Relaxed structures from a DFT study of the Ta adatom on Si/Ta-terminated CuAl2-type Ta2Si(110)

They can include metastable forms and reference structures, such as a clean host or a free molecule. Learned potentials proposed many of the starting structures, and made any amorphous part.

A slab (Si24Ta37), relaxed in r2SCAN with the first 24 atoms held:
61
Lattice="10.0775 0 0 -5.0135 8.7418 0 0 0 24" pbc="T T F"
Si 0.633 1.093 6.5
Si 5.672 1.093 6.5
Si 1.899 3.278 6.5
Si 6.938 3.278 6.5
Si -1.874 5.464 6.5
Si 3.165 5.464 6.5
Si -0.608 7.649 6.5
Si 4.431 7.649 6.5
Ta -0.62 3.278 7.254
Ta 4.418 3.278 7.254
Ta -3.127 7.649 7.254
Ta 1.912 7.649 7.254
Ta 4.386 0.378 8.68
Ta 9.425 0.378 8.68
Ta 1.918 1.808 8.68
Ta 6.957 1.808 8.68
Ta 1.88 4.749 8.68
Ta 6.918 4.749 8.68
Ta -0.588 6.178 8.68
Ta 4.45 6.178 8.68
Ta -0.62 3.278 10.106
Ta 4.418 3.278 10.106
Ta -3.127 7.649 10.106
Ta 1.912 7.649 10.106
Si 0.627 1.094 10.891
Si 5.674 1.094 10.874
Si 1.898 3.282 10.886
Si 6.937 3.276 10.881
Si -1.873 5.461 10.878
Si 3.168 5.464 10.897
Si -0.609 7.644 10.872
Si 4.433 7.651 10.889
Ta 3.153 1.094 11.605
Ta 8.187 1.092 11.645
Ta 0.644 5.463 11.636
Ta 5.69 5.466 11.643
Ta 0.637 2.568 13.133
Ta 5.624 2.559 13.088
Ta -1.851 3.986 13.095
Ta 3.16 3.985 13.14
Ta -1.895 6.935 13.079
Ta 3.166 6.943 13.122
Ta -4.351 8.374 13.121
Ta 0.682 8.354 13.068
Ta 3.123 1.086 14.316
Ta 8.193 1.068 14.396
Ta 0.66 5.464 14.379
Ta 5.709 5.486 14.395
Si 6.886 3.284 15.344
Si 0.611 1.109 15.387
Si 5.673 1.054 15.361
Si -1.879 5.492 15.374
Si 3.259 5.479 15.369
Si -0.591 7.636 15.36
Si 4.471 7.641 15.476
Ta 4.409 3.213 15.741
Ta -0.714 3.271 15.683
Ta 1.914 7.638 15.65
Ta 1.833 3.368 15.823
Ta -3.076 7.687 15.791
Si 2.618 1.169 16.929

A slab (Si24Ta37), relaxed in r2SCAN with the first 24 atoms held:
61
Lattice="10.0775 0 0 -5.0135 8.7418 0 0 0 24" pbc="T T F"
Si 0.633 1.093 6.5
Si 5.672 1.093 6.5
Si 1.899 3.278 6.5
Si 6.938 3.278 6.5
Si -1.874 5.464 6.5
Si 3.165 5.464 6.5
Si -0.608 7.649 6.5
Si 4.431 7.649 6.5
Ta -0.62 3.278 7.254
Ta 4.418 3.278 7.254
Ta -3.127 7.649 7.254
Ta 1.912 7.649 7.254
Ta 4.386 0.378 8.68
Ta 9.425 0.378 8.68
Ta 1.918 1.808 8.68
Ta 6.957 1.808 8.68
Ta 1.88 4.749 8.68
Ta 6.918 4.749 8.68
Ta -0.588 6.178 8.68
Ta 4.45 6.178 8.68
Ta -0.62 3.278 10.106
Ta 4.418 3.278 10.106
Ta -3.127 7.649 10.106
Ta 1.912 7.649 10.106
Si 0.621 1.09 10.882
Si 5.683 1.096 10.882
Si 1.896 3.29 10.882
Si 6.94 3.277 10.891
Si -1.872 5.462 10.891
Si 3.163 5.465 10.891
Si -0.605 7.637 10.882
Si 4.429 7.65 10.891
Ta 3.152 1.093 11.549
Ta 5.684 5.464 11.642
Ta 8.191 1.093 11.659
Ta 0.646 5.464 11.659
Ta 0.623 2.558 13.103
Ta 5.656 2.561 13.111
Ta -1.854 3.993 13.123
Ta 3.18 3.995 13.111
Ta -1.889 6.932 13.111
Ta 3.145 6.934 13.123
Ta -4.365 8.367 13.111
Ta 0.668 8.369 13.103
Ta 3.152 1.093 14.198
Ta 8.191 1.093 14.432
Ta 0.646 5.464 14.432
Ta 5.684 5.464 14.396
Si 0.663 1.087 15.437
Si 5.641 1.099 15.437
Si 1.919 3.255 15.437
Si 6.946 3.297 15.434
Si -1.887 5.447 15.434
Si 3.177 5.48 15.434
Si 4.423 7.63 15.435
Si -0.628 7.672 15.437
Ta -0.615 3.275 15.648
Ta 1.906 7.652 15.648
Ta 4.433 3.304 15.689
Ta -3.142 7.623 15.689
Ta 3.152 1.093 16.735
